Relaxed surfaces of Zr8C4O3 (R-3m)

Miller indices refer to the conventional cell with roughly a = 6.6 Å, c = 16.1 Å. A slab's termination, or an adsorbate's site, needn't be the most stable one. Unless it was free, the lattice is the bulk crystal's, which may come from another functional.

A (0001) slab (8 C, 6 O and 16 Zr atoms), relaxed in r2SCAN with the first 15 atoms held:
30
Lattice="6.5935 0 0 -3.2967 5.7101 0 0 0 24.3308" pbc="T T F"
O -1.647 2.856 6.559
O 1.647 2.856 6.559
O 0 5.708 6.559
Zr 0 3.807 7.464
Zr 1.716 0.991 7.589
Zr 4.878 0.991 7.589
Zr 3.297 3.729 7.589
C 0 1.903 8.936
C 3.297 1.903 8.936
C -1.648 4.758 8.936
C 1.648 4.758 8.936
Zr 0 0 10.161
Zr 3.297 0.021 10.208
Zr 1.666 2.845 10.208
Zr 4.927 2.845 10.208
O 1.624 0.938 11.58
O 4.969 0.938 11.58
O 3.297 3.835 11.58
Zr 0 1.888 13.035
Zr 3.297 1.903 13.04
Zr -1.662 4.766 13.035
Zr 1.662 4.766 13.035
C 0 0 14.301
C 3.297 0.005 14.296
C 1.653 2.853 14.296
C 4.941 2.853 14.296
Zr 0 3.807 15.536
Zr 1.661 0.959 15.553
Zr 4.932 0.959 15.553
Zr 3.297 3.792 15.553

A (0001) slab (8 C, 6 O and 16 Zr atoms), relaxed in r2SCAN with the first 15 atoms held:
30
Lattice="6.5935 0 0 -3.2967 5.7101 0 0 0 24.3308" pbc="T T F"
Zr 1.656 0.956 6.26
Zr 4.937 0.956 6.26
Zr 0 3.807 6.284
Zr 3.297 3.798 6.26
C 0 0 7.522
C 3.297 0 7.52
C -1.649 2.855 7.52
C 1.649 2.855 7.52
Zr 3.297 1.903 8.747
Zr 0 1.883 8.794
Zr -1.666 4.769 8.794
Zr 1.666 4.769 8.794
O 1.648 0.952 10.208
O 4.945 0.952 10.208
O 3.297 3.807 10.208
Zr 3.297 0.009 11.583
Zr 1.656 2.85 11.583
Zr 4.937 2.85 11.583
Zr 0 0 11.658
C 0 1.9 12.875
C 3.297 1.903 12.873
C -1.652 4.76 12.875
C 1.652 4.76 12.875
Zr 1.717 0.991 14.216
Zr 4.876 0.991 14.216
Zr 3.297 3.727 14.216
Zr 0 3.807 14.337
O -1.648 2.856 15.243
O 1.648 2.856 15.243
O 0 5.709 15.243

A (0001) slab with CO added as an adsorbate (9 C, 7 O and 16 Zr atoms), relaxed in r2SCAN with the first 15 atoms held:
32
Lattice="6.5935 0 0 -3.2967 5.7101 0 0 0 24.3308" pbc="T T F"
O -1.647 2.856 6.559
O 1.647 2.856 6.559
O 0 5.708 6.559
Zr 0 3.807 7.464
Zr 1.716 0.991 7.589
Zr 4.878 0.991 7.589
Zr 3.297 3.729 7.589
C 0 1.903 8.936
C 3.297 1.903 8.936
C -1.648 4.758 8.936
C 1.648 4.758 8.936
Zr 0 0 10.161
Zr 3.297 0.021 10.208
Zr 1.666 2.845 10.208
Zr 4.927 2.845 10.208
O 1.626 0.938 11.598
O 4.961 0.939 11.6
O 3.296 3.823 11.598
Zr -0.026 1.869 13.042
Zr -1.68 4.765 13.05
Zr 1.662 4.757 13.021
Zr 3.316 1.898 13.059
C 0.008 0 14.298
C 3.276 0.003 14.287
C 1.644 2.841 14.258
C 4.938 2.853 14.284
Zr 4.928 0.831 15.636
Zr 1.647 1.012 15.596
Zr -0.011 3.805 15.575
Zr 3.281 3.804 15.606
C 1.626 4.756 16.845
O 1.619 3.444 17.13

A (0001) slab with CO added as an adsorbate (9 C, 7 O and 16 Zr atoms), relaxed in r2SCAN with the first 15 atoms held:
32
Lattice="6.5935 0 0 -3.2967 5.7101 0 0 0 24.3308" pbc="T T F"
O -1.647 2.856 6.559
O 1.647 2.856 6.559
O 0 5.708 6.559
Zr 0 3.807 7.464
Zr 1.716 0.991 7.589
Zr 4.878 0.991 7.589
Zr 3.297 3.729 7.589
C 0 1.903 8.936
C 3.297 1.903 8.936
C -1.648 4.758 8.936
C 1.648 4.758 8.936
Zr 0 0 10.161
Zr 3.297 0.021 10.208
Zr 1.666 2.845 10.208
Zr 4.927 2.845 10.208
O 1.641 0.933 11.589
O 4.961 0.929 11.59
O 3.296 3.823 11.577
Zr 3.306 1.917 13.048
Zr -1.661 4.761 13.031
Zr 1.691 4.761 13.034
Zr 0.003 1.877 13.066
C -0.011 5.697 14.196
C 1.686 2.866 14.311
C 4.928 2.851 14.33
C 3.302 5.681 14.322
Zr 4.824 0.865 15.646
Zr 1.667 0.956 15.584
Zr 0.027 3.793 15.56
Zr 3.356 3.821 15.577
C -0.008 5.687 16.904
O -1.178 5.01 17.027
